Relaxed structures from a DFT study of the aqueous equilibrium [Si(C6H4O2)2(OH)2]²⁻ + C6H6O2 ⇌ [Si(C6H4O2)3]²⁻ + 2 H2O; ligand, in any protonation state: catecholate

They can include metastable forms and fragments. Learned potentials proposed many of the starting structures.

A dissolved species (18 C, 12 H, 6 O and 1 Si atoms, charge -2, singlet), relaxed in B3LYP-D4 in a continuum of water:
37
pbc="F F F"
Si 0.003 -0.004 -0.007
O 0.094 -1.721 0.525
C -1.062 -2.382 0.337
C -1.303 -3.717 0.655
C -2.576 -4.261 0.398
C -3.583 -3.475 -0.168
C -3.342 -2.126 -0.492
C -2.083 -1.586 -0.239
O -1.701 -0.321 -0.492
H -0.508 -4.322 1.099
H -2.773 -5.308 0.646
H -4.569 -3.907 -0.363
H -4.123 -1.503 -0.935
O 0.539 -0.383 -1.683
C 1.876 -0.335 -1.821
C 2.586 -0.58 -2.993
C 3.992 -0.488 -2.972
C 4.664 -0.156 -1.793
C 3.948 0.092 -0.606
C 2.558 0 -0.625
O 1.739 0.205 0.422
H 2.051 -0.84 -3.91
H 4.556 -0.679 -3.889
H 5.755 -0.087 -1.787
H 4.464 0.352 0.321
O -0.199 1.721 -0.479
C -0.567 2.499 0.554
C -0.799 3.872 0.502
C -1.181 4.546 1.678
C -1.326 3.848 2.88
C -1.091 2.461 2.935
C -0.712 1.792 1.774
O -0.452 0.477 1.667
H -0.684 4.408 -0.444
H -1.366 5.623 1.645
H -1.624 4.379 3.788
H -1.201 1.906 3.871

A dissolved species (18 C, 12 H, 6 O and 1 Si atoms, charge -2, singlet), relaxed in B3LYP-D4 in a continuum of water:
37
pbc="F F F"
Si -0.02 -0.003 0
O -1.555 0.875 0.335
C -2.186 0.412 1.428
C -3.387 0.894 1.944
C -3.921 0.298 3.103
C -3.256 -0.761 3.727
C -2.042 -1.25 3.207
C -1.513 -0.662 2.06
O -0.369 -1.016 1.446
H -3.899 1.723 1.449
H -4.862 0.671 3.514
H -3.677 -1.217 4.627
H -1.515 -2.078 3.688
O 0.877 1.234 0.953
C 2.189 0.959 1.049
C 3.139 1.728 1.718
C 4.482 1.302 1.724
C 4.856 0.126 1.069
C 3.898 -0.653 0.393
C 2.569 -0.234 0.387
O 1.544 -0.868 -0.211
H 2.836 2.647 2.227
H 5.233 1.9 2.247
H 5.901 -0.197 1.079
H 4.181 -1.575 -0.122
O 0.211 0.994 -1.481
C -0.264 0.392 -2.587
C -0.214 0.903 -3.882
C -0.758 0.145 -4.936
C -1.338 -1.102 -4.689
C -1.389 -1.621 -3.381
C -0.851 -0.873 -2.336
O -0.822 -1.232 -1.04
H 0.243 1.879 -4.065
H -0.724 0.54 -5.955
H -1.758 -1.684 -5.514
H -1.84 -2.595 -3.177

A dissolved species (18 C, 14 H, 7 O and 1 Si atoms, charge -2, singlet), relaxed in B3LYP-D4 in a continuum of water:
40
pbc="F F F"
Si -0.959 -0.177 -0.075
O -1.887 -1.529 0.641
C -2.747 -1.127 1.593
C -3.591 -1.957 2.327
C -4.441 -1.388 3.294
C -4.44 -0.008 3.515
C -3.588 0.834 2.774
C -2.745 0.274 1.815
O -1.884 0.945 1.034
H -3.583 -3.035 2.147
H -5.106 -2.034 3.874
H -5.104 0.427 4.267
H -3.58 1.915 2.939
O 0.318 -0.417 1.221
C 1.335 0.447 1.099
C 2.483 0.485 1.89
C 3.472 1.449 1.617
C 3.311 2.357 0.568
C 2.152 2.322 -0.234
C 1.173 1.372 0.038
O 0.025 1.209 -0.645
H 2.604 -0.232 2.707
H 4.374 1.482 2.234
H 4.086 3.1 0.362
H 2.016 3.024 -1.061
O -0.172 -1.38 -1.118
C 0.843 -1.131 -1.972
C 2.151 -1.539 -1.677
C 3.2 -1.321 -2.577
C 2.946 -0.682 -3.794
C 1.646 -0.263 -4.102
C 0.595 -0.477 -3.205
O -0.659 -0.066 -3.539
H 2.329 -2.034 -0.719
H 4.212 -1.648 -2.323
H 3.755 -0.505 -4.507
H 1.431 0.242 -5.048
O -2.127 0.122 -1.376
H -1.255 -0.019 -2.727
H -2.589 0.963 -1.257

A dissolved species (18 C, 16 H, 8 O and 1 Si atoms, charge -2, singlet), relaxed in B3LYP-D4 in a continuum of water:
43
pbc="F F F"
Si 0.962 -1.39 -0.037
O 1.072 0.25 -0.82
C 2.284 0.805 -0.682
C 2.65 2.08 -1.109
C 3.971 2.522 -0.9
C 4.903 1.695 -0.269
C 4.537 0.407 0.167
C 3.231 -0.035 -0.039
O 2.741 -1.234 0.315
H 1.913 2.719 -1.604
H 4.264 3.521 -1.235
H 5.927 2.045 -0.11
H 5.259 -0.248 0.662
O -0.756 -1.48 -0.448
C -1.543 -0.684 -1.203
C -2.61 0.015 -0.619
C -3.482 0.796 -1.387
C -3.295 0.888 -2.768
C -2.241 0.191 -3.37
C -1.367 -0.595 -2.609
O -0.382 -1.276 -3.252
H -2.747 -0.07 0.459
H -4.303 1.329 -0.9
H -3.965 1.495 -3.382
H -2.081 0.243 -4.45
O 0.68 -0.593 1.559
C -0.491 -0.235 2.11
C -0.842 1.116 2.244
C -2.042 1.5 2.855
C -2.912 0.523 3.346
C -2.576 -0.832 3.227
C -1.378 -1.22 2.617
O -1.075 -2.544 2.532
H -0.149 1.864 1.85
H -2.293 2.56 2.944
H -3.853 0.807 3.824
H -3.244 -1.61 3.607
O 0.876 -2.933 0.813
O 1.335 -2.223 -1.586
H -0.309 -2.705 1.899
H 0.776 -3.666 0.192
H 2.263 -2.13 -1.837
H 0.295 -1.665 -2.604

A dissolved species (18 C, 14 H, 7 O and 1 Si atoms, charge -2, singlet), relaxed in B3LYP-D4 in a continuum of water:
40
pbc="F F F"
Si 0.858 0.43 -0.082
O 1.723 1.528 1.032
C 1.302 1.437 2.307
C 1.782 2.187 3.377
C 1.239 1.974 4.66
C 0.233 1.024 4.854
C -0.254 0.265 3.772
C 0.281 0.472 2.501
O -0.074 -0.169 1.38
H 2.569 2.927 3.214
H 1.61 2.559 5.505
H -0.183 0.865 5.852
H -1.04 -0.481 3.916
O -0.364 1.674 -0.391
C -1.443 1.613 -1.196
C -2.736 1.555 -0.658
C -3.868 1.556 -1.483
C -3.712 1.614 -2.871
C -2.427 1.668 -3.425
C -1.293 1.666 -2.606
O -0.061 1.735 -3.181
H -2.836 1.516 0.43
H -4.865 1.513 -1.039
H -4.586 1.618 -3.527
H -2.287 1.711 -4.508
O -0.035 -0.78 -1.061
C 0.561 -1.984 -1.082
C 0.076 -3.118 -1.729
C 0.82 -4.313 -1.666
C 2.027 -4.36 -0.964
C 2.519 -3.215 -0.308
C 1.786 -2.03 -0.368
O 2.126 -0.861 0.199
H -0.869 -3.069 -2.276
H 0.445 -5.207 -2.171
H 2.598 -5.291 -0.92
H 3.462 -3.242 0.243
O 1.78 1.06 -1.456
H 0.667 1.502 -2.524
H 2.469 0.45 -1.751

A dissolved species (18 C, 14 H, 7 O and 1 Si atoms, charge -2, singlet), relaxed in B3LYP-D4 in a continuum of water:
40
pbc="F F F"
Si -0.194 -0.709 0.641
O -1.021 -0.199 -0.917
C -1.678 -1.214 -1.493
C -2.375 -1.163 -2.7
C -3.018 -2.324 -3.17
C -2.961 -3.514 -2.44
C -2.257 -3.57 -1.221
C -1.62 -2.423 -0.754
O -0.913 -2.326 0.387
H -2.415 -0.228 -3.265
H -3.566 -2.289 -4.116
H -3.463 -4.41 -2.813
H -2.205 -4.495 -0.642
O 0.393 0.979 0.8
C -0.483 1.784 1.426
C -0.315 3.148 1.65
C -1.324 3.86 2.326
C -2.478 3.207 2.767
C -2.65 1.828 2.543
C -1.653 1.119 1.874
O -1.67 -0.194 1.592
H 0.592 3.649 1.3
H -1.199 4.932 2.505
H -3.257 3.767 3.292
H -3.549 1.309 2.885
O 1.255 -1.195 -0.256
C 2.36 -0.47 -0.522
C 2.626 -0.016 -1.821
C 3.802 0.682 -2.121
C 4.732 0.938 -1.11
C 4.479 0.498 0.195
C 3.305 -0.199 0.501
O 3.1 -0.622 1.778
H 1.888 -0.232 -2.599
H 3.987 1.023 -3.144
H 5.655 1.48 -1.329
H 5.195 0.691 0.999
O 0.592 -1.268 2.125
H 0.16 -0.932 2.921
H 2.143 -0.903 1.925

A dissolved species (18 C, 14 H, 7 O and 1 Si atoms, charge -2, singlet), relaxed in B3LYP-D4 in a continuum of water:
40
pbc="F F F"
Si -0.188 0.142 -1.15
O 1.333 -0.439 -0.393
C 2.323 0.468 -0.46
C 3.603 0.314 0.067
C 4.537 1.356 -0.089
C 4.185 2.529 -0.762
C 2.891 2.687 -1.295
C 1.963 1.657 -1.144
O 0.7 1.661 -1.596
H 3.867 -0.608 0.591
H 5.544 1.242 0.321
H 4.917 3.333 -0.881
H 2.607 3.601 -1.824
O -0.583 0.913 0.521
C -1.75 1.583 0.497
C -2.33 2.251 1.574
C -3.564 2.903 1.389
C -4.197 2.881 0.144
C -3.613 2.205 -0.944
C -2.393 1.556 -0.764
O -1.726 0.87 -1.707
H -1.824 2.262 2.542
H -4.025 3.43 2.229
H -5.154 3.393 0.008
H -4.102 2.181 -1.921
O -0.557 -1.171 2.124
C -0.369 -2.33 1.435
C 0.039 -3.473 2.13
C 0.234 -4.687 1.46
C 0.021 -4.76 0.081
C -0.39 -3.619 -0.619
C -0.598 -2.398 0.037
O -1.06 -1.323 -0.633
H 0.205 -3.396 3.208
H 0.552 -5.569 2.02
H 0.172 -5.702 -0.454
H -0.568 -3.658 -1.697
O 0.15 -0.512 -2.728
H -0.607 -0.385 1.505
H -0.244 -1.389 -2.822

A dissolved species with 12 outer waters (18 C, 36 H, 18 O and 1 Si atoms, charge -2, singlet), relaxed in B3LYP-D4 in a continuum of water:
73
pbc="F F F"
Si 0.06 0.041 -0.077
O -1.157 1.308 0.266
C -1.848 1.086 1.404
C -2.855 1.894 1.92
C -3.47 1.517 3.128
C -3.073 0.358 3.8
C -2.05 -0.459 3.278
C -1.449 -0.088 2.078
O -0.469 -0.759 1.442
H -3.156 2.799 1.388
H -4.264 2.143 3.543
H -3.556 0.077 4.739
H -1.729 -1.366 3.795
O 1.321 1.014 0.758
C 2.516 0.382 0.816
C 3.674 0.879 1.405
C 4.834 0.082 1.389
C 4.822 -1.184 0.797
C 3.65 -1.687 0.204
C 2.505 -0.896 0.218
O 1.303 -1.233 -0.291
H 3.672 1.868 1.867
H 5.751 0.462 1.848
H 5.73 -1.793 0.792
H 3.626 -2.676 -0.26
O 0.482 0.844 -1.622
C -0.121 0.276 -2.686
C 0.089 0.611 -4.021
C -0.617 -0.096 -5.014
C -1.508 -1.115 -4.666
C -1.716 -1.455 -3.316
C -1.018 -0.756 -2.337
O -1.09 -0.971 -1.007
H 0.789 1.408 -4.282
H -0.46 0.156 -6.066
H -2.049 -1.657 -5.445
H -2.407 -2.252 -3.032
O 0.99 -3.462 -1.707
H 0.075 -3.459 -2.026
H 1.075 -2.624 -1.178
O 1.463 3.371 -1.979
H 1.216 2.429 -1.825
H 2.034 3.628 -1.22
O 1.047 -2.645 2.636
H 1.962 -2.412 2.413
H 0.503 -1.92 2.233
O 0.164 -4.584 0.842
H 0.575 -4.34 -0.012
H 0.529 -3.935 1.489
O 2.887 4.267 0.259
H 3.313 5.12 0.092
H 2.093 4.478 0.816
O 0.572 4.671 1.673
H 0.58 3.868 2.245
H -0.026 4.436 0.923
O 0.77 2.291 3.091
H 0.948 1.787 2.258
H -0.088 1.959 3.398
O -4.138 -1.945 1.237
H -3.411 -2.496 0.849
H -3.71 -1.457 1.96
O 2.108 -2.143 -3.959
H 1.743 -2.642 -3.195
H 1.521 -1.374 -4.042
O -2.167 -3.277 -0.074
H -1.426 -3.772 0.341
H -1.745 -2.456 -0.43
O -0.911 3.901 -0.549
H -0.134 3.843 -1.148
H -1.056 2.961 -0.28
O -4.409 -0.11 -0.837
H -5.359 0.028 -0.963
H -4.348 -0.748 -0.085
